Relaxed surfaces of KNa2VO4 (I-42m)

Miller indices refer to the conventional cell with roughly a = 5.8 Å, c = 7.6 Å. A slab's termination, or an adsorbate's site, needn't be the most stable one. Unless it was free, the lattice is the bulk crystal's, which may come from another functional.

A (101) slab (6 K, 12 Na, 24 O and 6 V atoms), relaxed in r2SCAN with the first 18 atoms held:
48
Lattice="5.7391 0 0 0 9.2435 0 0 0 29.0567" pbc="T T F"
K 2.87 1.058 12.279
K 0 5.68 12.279
O 1.869 3.756 13.14
O 4.739 8.378 13.14
Na 0 2.478 13.404
Na 2.87 7.1 13.404
O 1 0.661 14.349
O 3.87 5.283 14.349
V 2.87 3.898 14.528
V 0 8.52 14.528
O 3.87 2.514 14.708
O 1 7.136 14.708
Na 2.87 0.697 15.653
Na 0 5.318 15.653
O 1.869 4.041 15.917
O 4.739 8.662 15.917
K 0 2.117 16.778
K 2.87 6.738 16.778
K 5.697 0.075 8.096
O 4.959 2.583 8.584
O 1.772 7.393 8.631
Na 0.244 5.704 8.853
Na 2.932 1.99 9.397
O 1.191 4.012 9.945
V 2.864 7.549 9.936
O 3.679 9.065 9.87
O 4.1 6.339 10.008
V 0.042 2.745 10.059
O 0.92 1.289 10.321
Na 5.676 8.629 11.1
Na 2.953 4.589 11.173
O 4.633 3.015 11.326
O 1.927 7.406 11.383
O 1.763 0.16 17.731
O 4.797 5.013 17.674
Na 0.083 7.83 17.884
Na 2.807 3.789 17.957
O 3.789 1.886 18.735
V 2.912 0.43 18.998
O 1.23 6.08 19.049
V 5.734 4.869 19.121
O 4.061 8.406 19.111
O 0.81 3.354 19.187
Na 0.063 1.185 19.66
Na 3.113 6.714 20.203
O 4.641 5.026 20.425
O 2.089 0.592 20.473
K 2.827 3.1 20.961

A (101) slab (3 K, 6 Na, 12 O and 3 V atoms), relaxed in r2SCAN with the first 8 atoms held:
24
Lattice="5.4401 0 0 2.4128 4.8758 0 0 0 28.196" pbc="T T F"
K 3.027 1.88 12.279
O 3.676 4.483 13.14
Na 5.747 3.568 13.404
O 4.351 0.501 14.349
V 0.614 0.382 14.528
O 1.263 1.962 14.708
Na 3.335 2.07 15.653
O 3.434 4.332 15.917
K 5.247 0.253 7.856
O 6.004 2.936 8.334
Na 2.357 2.002 9.384
O 3.677 3.771 9.723
V 5.39 3.599 9.791
O 3.665 0.295 9.978
O 5.969 2.582 11.05
Na 0.172 0.242 11.312
K 6.125 3.716 16.991
O 4.414 1.476 17.473
Na 0.843 0.497 18.593
O 2.129 2.344 18.925
V 3.836 2.114 18.969
O 4.555 3.65 19.172
O 4.418 1.039 20.155
Na 6.405 3.694 20.375

A (100) slab (4 K, 8 Na, 16 O and 4 V atoms), relaxed in r2SCAN with the first 12 atoms held:
32
Lattice="5.7391 0 0 0 7.2459 0 0 0 26.1694" pbc="T T F"
V 2.87 0 11.65
Na 0 1.811 11.65
K 2.87 3.623 11.65
Na 0 5.434 11.65
O 1.869 0.974 12.65
O 3.87 6.272 12.65
O 4.739 2.649 13.519
O 1 4.597 13.519
K 0 0 14.519
Na 2.87 1.811 14.519
V 0 3.623 14.519
Na 2.87 5.434 14.519
O 4.986 2.42 7.854
O 0.753 4.826 7.854
K 0 0 8.715
V 0 3.623 8.776
Na 3.077 2.107 8.898
Na 2.663 5.139 8.898
O 1.187 2.857 9.797
O 4.552 4.389 9.797
O 3.895 0.945 10.643
O 1.844 6.301 10.643
O 1.026 2.678 15.526
O 4.713 4.567 15.526
O 4.057 0.766 16.373
O 1.683 6.48 16.373
Na 0.207 1.516 17.271
Na 5.532 5.73 17.271
V 2.87 0 17.393
K 2.87 3.623 17.454
O 2.117 1.203 18.315
O 3.622 6.042 18.315

A (112) slab (4 K, 8 Na, 16 O and 4 V atoms), relaxed in r2SCAN with the first 13 atoms held:
32
Lattice="5.4401 0 0 0 8.1164 0 0 0 26.0629" pbc="T T F"
K 1.229 0 12.151
Na 3.949 2.029 12.151
V 1.229 4.058 12.151
Na 3.949 6.087 12.151
O 2.933 4.058 12.367
O 0.58 2.644 12.878
O 0.58 5.473 12.878
O 3.85 0 13.185
V 4.256 0 14.854
Na 1.536 2.029 14.854
K 4.256 4.058 14.854
Na 1.536 6.087 14.854
O 0.52 0 15.07
O 2.748 0 8.01
Na 1.119 1.711 9.098
Na 1.119 6.406 9.098
V 3.517 0 9.494
O 5.241 0 9.47
K 3.59 4.058 9.796
O 2.962 1.431 10.3
O 2.962 6.685 10.3
O 0.858 4.058 10.441
O 3.617 1.381 15.65
O 3.617 6.736 15.65
O 1.336 4.058 15.719
K 1.859 0 17.384
V 1.764 4.058 17.386
O 3.462 4.058 17.46
Na 4.51 2.232 17.612
Na 4.51 5.885 17.612
O 1.19 2.57 18.039
O 1.19 5.547 18.039

A (001) slab (3 K, 6 Na, 12 O and 3 V atoms), relaxed in r2SCAN:
24
Lattice="5.7391 0 0 0 5.7391 0 0 0 26.4289" pbc="T T F"
Na 0 2.87 7.836
O 0.949 1.082 8.612
O 4.79 4.657 8.612
V 0 0 9.548
K 2.87 2.87 9.778
O 4.726 0.986 10.538
O 1.013 4.754 10.538
Na 2.87 0 11.334
Na 0 2.87 11.377
O 1.874 1.876 12.23
O 3.865 3.863 12.23
K 0 0 13.214
V 2.87 2.87 13.214
O 3.865 1.876 14.199
O 1.874 3.863 14.199
Na 2.87 0 15.095
Na 0 2.87 15.052
O 1.013 0.986 15.891
O 4.726 4.754 15.891
K 2.87 2.87 16.651
V 0 0 16.881
O 4.79 1.082 17.817
O 0.949 4.657 17.817
Na 0 2.87 18.593
